Relaxed crystal structures

CdTiO3 (R-3), relaxed in r2SCAN+rVV10:
{"group": "R-3", "cell": {"a": 5.237, "c": 14.791}, "sites": [["Cd", "6c", 0, 0, 0.1365], ["Ti", "6c", 0, 0, 0.3504], ["O", "18f", 0.0115, 0.39, 0.9256]]}

CaTiO3 (I4/mcm), relaxed in r2SCAN+rVV10:
{"group": "I4/mcm", "cell": {"a": 5.346, "c": 7.767}, "sites": [["Ca", "4b", 0, 0.5, 0.25], ["Ti", "4c", 0, 0, 0], ["O", "4a", 0, 0, 0.25], ["O", "8h", 0.1907, 0.6907, 0]]}

Sr4Ti3O10 (I4/mmm), relaxed in r2SCAN+rVV10:
{"group": "I4/mmm", "cell": {"a": 3.893, "c": 28.069}, "sites": [["Sr", "4e", 0, 0, 0.2975], ["Sr", "4e", 0, 0, 0.4315], ["Ti", "2a", 0, 0, 0], ["Ti", "4e", 0, 0, 0.1401], ["O", "4c", 0, 0.5, 0], ["O", "4e", 0, 0, 0.0695], ["O", "4e", 0, 0, 0.2095], ["O", "8g", 0, 0.5, 0.1389]]}

BaTiO3 (Amm2), relaxed in r2SCAN+rVV10:
{"group": "Amm2", "cell": {"a": 3.961, "b": 5.68, "c": 5.703}, "sites": [["Ba", "2a", 0, 0, 0], ["Ti", "2b", 0.5, 0, 0.4859], ["O", "2a", 0, 0, 0.515], ["O", "4e", 0.5, 0.2446, 0.268]]}

PbTi3O7 (P21/m), relaxed in r2SCAN+rVV10:
{"group": "P2_1/m", "cell": {"a": 6.58, "b": 3.801, "c": 10.706, "beta": 98.16}, "sites": [["Pb", "2e", 0.0073, 0.25, 0.1512], ["Ti", "2e", 0.2538, 0.25, 0.6562], ["Ti", "2e", 0.552, 0.25, 0.899], ["Ti", "2e", 0.6937, 0.25, 0.5647], ["O", "2e", 0.2492, 0.25, 0.8251], ["O", "2e", 0.3561, 0.25, 0.4787], ["O", "2e", 0.4735, 0.25, 0.0739], ["O", "2e", 0.5669, 0.25, 0.7149], ["O", "2e", 0.7436, 0.25, 0.3818], ["O", "2e", 0.8335, 0.25, 0.9454], ["O", "2e", 0.9557, 0.25, 0.6284]]}
